Relaxed surfaces of HfNbB3 (Cmcm)

Miller indices refer to the conventional cell with roughly a = 3.4 Å, b = 19.7 Å, c = 3.2 Å. A slab's termination, or an adsorbate's site, needn't be the most stable one. Unless it was free, the lattice is the bulk crystal's, which may come from another functional.

A (010) slab (12 B, 4 Hf and 4 Nb atoms), relaxed in r2SCAN:
20
Lattice="3.1557 0 0 0 3.3918 0 0 0 32.8098" pbc="T T F"
Nb 2.367 0 7.556
B 0.789 1.696 8.261
B 2.367 1.696 9.194
Hf 0.789 0 10.127
B 2.367 1.696 11.05
B 0.789 1.696 11.956
Hf 2.367 0 12.865
B 0.789 1.696 13.779
B 2.367 1.696 14.739
Nb 0.789 0 15.5
Nb 2.367 1.696 17.31
B 0.789 0 18.07
B 2.367 0 19.031
Hf 0.789 1.696 19.945
B 2.367 0 20.854
B 0.789 0 21.76
Hf 2.367 1.696 22.682
B 0.789 0 23.615
B 2.367 0 24.549
Nb 0.789 1.696 25.254

A (131) slab (30 B, 10 Hf and 10 Nb atoms), relaxed in r2SCAN:
50
Lattice="4.6328 0 0 0.9079 10.4019 0 0 0 24.8192" pbc="T T F"
B 3.235 1.783 7.652
B 3.083 9.085 7.733
Nb 0.932 2.403 7.804
B 2.028 6.064 7.954
Hf 5.341 9.976 7.968
Hf 4.259 6.988 8.116
B 2.127 0.405 8.151
B 1.968 7.829 8.296
Nb 3.216 4.099 8.43
B 0.895 4.841 8.525
B 1.044 0.934 9.672
B 0.868 8.322 9.791
Nb 3.365 1.651 9.964
B 4.439 5.364 10.013
Hf 3.188 9.186 10.153
Hf 2.115 6.224 10.344
B 5.502 10.043 10.402
Nb 1.041 3.363 10.524
B 4.427 7.085 10.579
B 3.359 4.08 10.79
B 3.525 0.162 11.861
B 3.356 7.56 12.021
Nb 1.2 0.881 12.108
B 2.282 4.598 12.207
Hf 1.039 8.416 12.31
Hf 4.595 5.46 12.509
B 3.352 9.278 12.613
Nb 3.526 2.593 12.711
B 2.279 6.315 12.798
B 1.201 3.312 12.958
B 2.275 9.796 14.029
B 1.207 6.791 14.24
Nb 3.685 0.111 14.295
B 4.765 3.833 14.417
Hf 3.519 7.652 14.475
Hf 2.446 4.69 14.666
B 1.195 8.512 14.806
Nb 1.361 1.823 14.856
B 4.766 5.554 15.028
B 3.682 2.54 15.147
B 4.739 9.035 16.294
Nb 2.418 9.777 16.389
B 3.666 6.047 16.523
B 2.599 3.069 16.669
Hf 1.375 6.888 16.703
Hf 4.926 3.9 16.851
B 3.606 7.812 16.865
Nb 3.794 1.071 17.015
B 2.551 4.791 17.086
B 1.491 1.691 17.167

A (170) slab (30 B, 10 Hf and 10 Nb atoms), relaxed in r2SCAN:
50
Lattice="3.1557 0 0 0 15.3987 0 0 0 24.4465" pbc="T T F"
B 0.789 12.111 7.566
B 2.367 1.148 7.697
B 2.367 7.715 7.678
Nb 2.367 5.415 7.849
Hf 0.789 9.561 7.858
Hf 2.367 13.924 7.865
B 2.367 11.48 8.041
B 0.789 0.474 8.141
Nb 0.789 2.871 8.117
B 0.789 7.107 8.267
B 2.367 10.306 9.602
B 0.789 14.678 9.627
B 2.367 3.697 9.759
Nb 2.367 7.936 9.972
Hf 0.789 12.201 9.998
Hf 2.367 1.171 10.106
Nb 0.789 5.467 10.261
B 0.789 9.709 10.333
B 2.367 14.085 10.321
B 0.789 3.058 10.478
B 2.367 12.928 11.767
B 0.789 1.897 11.878
B 2.367 6.282 11.953
Nb 2.367 10.528 12.016
Hf 0.789 14.81 12.153
Hf 2.367 3.785 12.294
Nb 0.789 8.068 12.43
B 0.789 12.313 12.494
B 2.367 1.299 12.569
B 0.789 5.667 12.679
B 2.367 0.138 13.969
B 0.789 4.51 14.126
B 2.367 8.886 14.113
Nb 2.367 13.128 14.185
Hf 0.789 2.025 14.34
Hf 2.367 6.394 14.449
Nb 0.789 10.659 14.474
B 0.789 14.898 14.688
B 2.367 3.917 14.819
B 0.789 8.289 14.844
B 2.367 11.488 16.18
Nb 2.367 0.325 16.33
B 2.367 2.722 16.305
B 0.789 7.115 16.406
Hf 0.789 4.671 16.582
Hf 2.367 9.034 16.589
Nb 0.789 13.18 16.598
B 0.789 2.049 16.75
B 0.789 10.88 16.769
B 2.367 6.484 16.881

A (111) slab (30 B, 10 Hf and 10 Nb atoms), relaxed in r2SCAN:
50
Lattice="4.6328 0 0 -1.2416 9.8754 0 0 0 25.8588" pbc="T T F"
B -0.474 7.374 7.677
Hf 1.781 8.235 7.662
B -0.491 9.074 7.806
B 0.73 3.126 8.268
Nb 3.066 3.771 8.282
B 3.023 6.27 8.476
Nb 0.729 5.544 8.556
B 4.252 0.098 8.82
Hf 1.944 1.017 8.993
B 4.265 1.942 9.06
B 1.943 7.128 9.821
Hf -0.372 8.022 9.972
B 1.946 8.936 9.989
B 3.2 2.735 10.416
Nb 0.877 3.503 10.549
Nb 3.188 5.288 10.75
B 0.871 6.047 10.866
B 0.865 9.725 11.22
Hf 4.428 0.746 11.317
B 2.112 1.649 11.421
B -0.208 6.869 12.124
Hf 2.102 7.774 12.235
B -0.204 8.679 12.318
B 1.041 2.469 12.719
Nb 3.347 3.231 12.814
Nb 1.045 5.023 13.045
B 3.351 5.785 13.139
B 3.354 9.45 13.54
Hf 2.291 0.48 13.624
B -0.032 1.385 13.735
B 2.28 6.605 14.438
Hf -0.036 7.508 14.542
B 2.285 8.404 14.638
B 3.522 2.207 14.993
Nb 1.205 2.966 15.108
Nb 3.516 4.751 15.31
B 1.193 5.519 15.443
Hf 0.132 0.231 15.887
B 1.204 9.194 15.87
B 2.449 1.126 16.038
B 0.128 6.312 16.799
Hf 2.448 7.237 16.866
B 0.14 8.156 17.039
Nb 3.664 2.71 17.303
B 1.37 1.984 17.383
Nb 1.327 4.483 17.577
B 3.662 5.128 17.59
B -0.991 9.055 18.053
Hf 2.612 0.019 18.197
B 0.233 0.88 18.182

A (101) slab (54 B, 18 Hf and 18 Nb atoms), relaxed in r2SCAN:
90
Lattice="4.6328 0 0 0 19.6152 0 0 0 24.2416" pbc="T T F"
B 1.75 3.384 7.626
Nb 4.033 4.038 7.593
Nb 1.716 5.77 7.593
B 4.067 6.423 7.626
B 4.05 10.365 7.598
Hf 1.779 11.218 7.551
Hf 4.096 18.205 7.551
B 1.733 19.058 7.598
B 4.033 12.072 7.655
B 1.717 17.351 7.655
B 2.86 0.442 8.522
B 0.544 9.365 8.522
Hf 0.54 1.364 8.592
B 2.848 2.29 8.56
B 0.532 7.518 8.56
Hf 2.857 8.443 8.592
B 0.534 13.081 8.588
B 2.851 16.341 8.588
Nb 2.851 13.793 8.709
Nb 0.534 15.629 8.709
B 3.913 3.235 9.815
Nb 1.597 4.014 9.849
Nb 3.913 5.794 9.849
B 1.596 6.573 9.815
B 1.61 10.268 9.786
B 1.613 12.092 9.814
B 3.929 17.331 9.814
B 3.926 19.155 9.786
Hf 3.93 11.181 9.864
Hf 1.613 18.241 9.864
B 0.375 0.465 10.934
Hf 2.687 1.358 10.948
B 0.37 2.267 10.939
B 2.687 7.54 10.939
Hf 0.371 8.449 10.948
B 2.691 9.343 10.934
B 2.686 13.048 10.963
Nb 0.379 13.806 10.967
Nb 2.695 15.617 10.967
B 0.37 16.375 10.963
B 1.445 3.23 12.121
Nb 3.762 4.001 12.121
Nb 1.445 5.807 12.121
B 3.762 6.577 12.121
B 3.762 10.251 12.121
Hf 1.445 11.168 12.121
B 3.762 12.09 12.121
B 1.445 17.332 12.121
Hf 3.762 18.255 12.121
B 1.445 19.172 12.121
B 2.516 0.465 13.307
Hf 0.203 1.358 13.294
B 2.52 2.267 13.302
B 0.204 7.54 13.302
Hf 2.52 8.449 13.294
B 0.199 9.343 13.307
B 0.204 13.048 13.278
Nb 2.512 13.806 13.275
Nb 0.196 15.617 13.275
B 2.521 16.375 13.278
B 3.611 3.235 14.426
Nb 1.294 4.014 14.393
Nb 3.61 5.794 14.393
B 1.294 6.573 14.426
Hf 3.594 11.181 14.377
B 1.278 12.092 14.428
B 3.594 17.331 14.428
Hf 1.277 18.241 14.377
B 1.281 10.268 14.455
B 3.597 19.155 14.455
Nb 0.04 13.793 15.533
Nb 2.357 15.629 15.533
B 0.031 0.442 15.72
Hf 2.35 1.364 15.65
B 0.042 2.29 15.682
B 2.359 7.518 15.682
Hf 0.034 8.443 15.65
B 2.347 9.365 15.72
B 2.356 13.081 15.654
B 0.04 16.341 15.654
B 1.14 3.384 16.616
Nb 3.491 4.038 16.648
Nb 1.174 5.77 16.648
B 3.457 6.423 16.616
B 3.474 10.365 16.643
B 3.49 12.072 16.586
B 1.174 17.351 16.586
B 1.157 19.058 16.643
Hf 1.111 11.218 16.691
Hf 3.428 18.205 16.691

A (151) slab (36 B, 12 Hf and 12 Nb atoms), relaxed in r2SCAN:
60
Lattice="4.6328 0 0 -1.5754 11.382 0 0 0 26.2725" pbc="T T F"
B -0.488 6.134 7.615
Nb 0.672 4.182 7.731
Hf 1.763 6.997 7.977
B 0.597 9.108 7.973
B 3.032 4.873 8.054
B -0.521 7.792 8.311
Hf 2.847 9.931 8.366
B 3.246 0.724 8.486
B 0.541 10.712 8.686
Nb 0.911 1.368 8.763
Nb 3.23 2.967 9.517
B 1.953 5.047 9.494
B 3.013 7.982 9.866
B 0.883 3.62 9.965
Hf -0.366 5.835 9.998
B -0.541 10.951 10.308
B 1.936 6.621 10.404
Hf 0.7 8.759 10.381
Nb 3.357 0.21 10.734
B 3.01 9.545 10.786
B -0.2 3.851 11.469
Nb 1.049 1.784 11.568
Hf 2.11 4.636 11.929
B 0.871 6.8 11.899
B 3.355 2.435 11.956
B 1.948 9.775 12.322
B -0.206 5.422 12.41
Hf 3.181 7.583 12.35
Nb -0.38 10.424 12.696
B 0.864 8.364 12.816
B 2.287 2.676 13.457
Nb 3.531 0.616 13.577
Hf -0.03 3.457 13.922
B 3.356 5.617 13.863
B 1.203 1.265 13.951
Hf 1.041 6.404 14.344
B -0.204 8.604 14.316
B 2.28 4.239 14.374
Nb 2.102 9.256 14.705
B 3.351 7.189 14.803
B 0.141 1.494 15.487
Nb -0.207 10.83 15.538
Hf 2.451 2.28 15.892
B 1.214 4.418 15.869
B 3.692 0.089 15.964
Hf 3.517 5.204 16.275
B 2.267 7.419 16.308
B 0.138 3.058 16.406
B 1.197 5.993 16.779
Nb -0.079 8.072 16.755
Nb 2.239 9.671 17.509
B 2.61 0.327 17.586
B -0.095 10.316 17.786
Hf 0.304 1.108 17.906
B 3.672 3.248 17.962
B 0.119 6.166 18.219
B 2.553 1.932 18.299
Hf 1.388 4.043 18.295
Nb 2.478 6.858 18.542
B 3.639 4.906 18.657
